Relaxed crystal structures

LaMoO4 (C2/c), relaxed in r2SCAN+rVV10:
{"group": "C2/c", "cell": {"a": 7.169, "b": 11.518, "c": 5.131, "beta": 129.62}, "sites": [["La", "4e", 0, 0.1328, 0.25], ["Mo", "4e", 0, 0.5967, 0.25], ["O", "8f", 0.1366, 0.2978, 0.6434], ["O", "8f", 0.2307, 0.4657, 0.1869]]}

LaMoO4 (P21/c), relaxed in r2SCAN+rVV10:
{"group": "P2_1/n", "cell": {"a": 7.021, "b": 11.294, "c": 4.923, "beta": 125.53}, "sites": [["La", "4e", 0.0211, 0.1372, 0.2168], ["Mo", "4e", 0.973, 0.5797, 0.2713], ["O", "4e", 0.2565, 0.5384, 0.7209], ["O", "4e", 0.213, 0.4644, 0.1919], ["O", "4e", 0.8549, 0.6928, 0.3838], ["O", "4e", 0.1255, 0.6982, 0.1768]]}

BiInO2 (P63/mmc), relaxed in r2SCAN+rVV10:
{"group": "P6_3/mmc", "cell": {"a": 3.334, "c": 13.782}, "sites": [["Bi", "2c", "1/3", "2/3", 0.25], ["In", "2a", 0, 0, 0], ["O", "4f", "1/3", "2/3", 0.0781]]}

BiInO2 (P21/m), relaxed in r2SCAN+rVV10:
{"group": "P2_1/m", "cell": {"a": 6.023, "b": 6.495, "c": 8.531, "beta": 126.9}, "sites": [["Bi", "4f", 0.7458, 0.0209, 0.4916], ["In", "2a", 0, 0, 0], ["In", "2e", 0.4988, 0.25, -0.0038], ["O", "4f", 0.4757, 0.0034, 0.1639], ["O", "2e", 0.9497, 0.25, 0.1428], ["O", "2e", 0.0424, 0.25, 0.8424]]}

La3BiO7 (Cmcm), relaxed in r2SCAN+rVV10:
{"group": "Cmcm", "cell": {"a": 7.824, "b": 11.171, "c": 7.977}, "sites": [["La", "4a", 0, 0, 0], ["La", "8g", 0.2358, 0.2643, 0.25], ["Bi", "4b", 0, 0.5, 0], ["O", "4c", 0, 0.1343, 0.25], ["O", "4c", 0, 0.4313, 0.25], ["O", "4c", 0, 0.8717, 0.25], ["O", "16h", 0.1985, 0.3763, 0.5276]]}

BaLa2O4 (Pnma), relaxed in r2SCAN+rVV10:
{"group": "Pnma", "cell": {"a": 10.593, "b": 3.704, "c": 12.576}, "sites": [["Ba", "4c", 0.2538, 0.25, 0.1457], ["La", "4c", 0.0704, 0.25, 0.8838], ["La", "4c", 0.0891, 0.25, 0.39], ["O", "4c", 0.0655, 0.25, 0.579], ["O", "4c", 0.2825, 0.25, 0.8195], ["O", "4c", 0.3689, 0.25, 0.5136], ["O", "4c", 0.4949, 0.25, 0.2831]]}
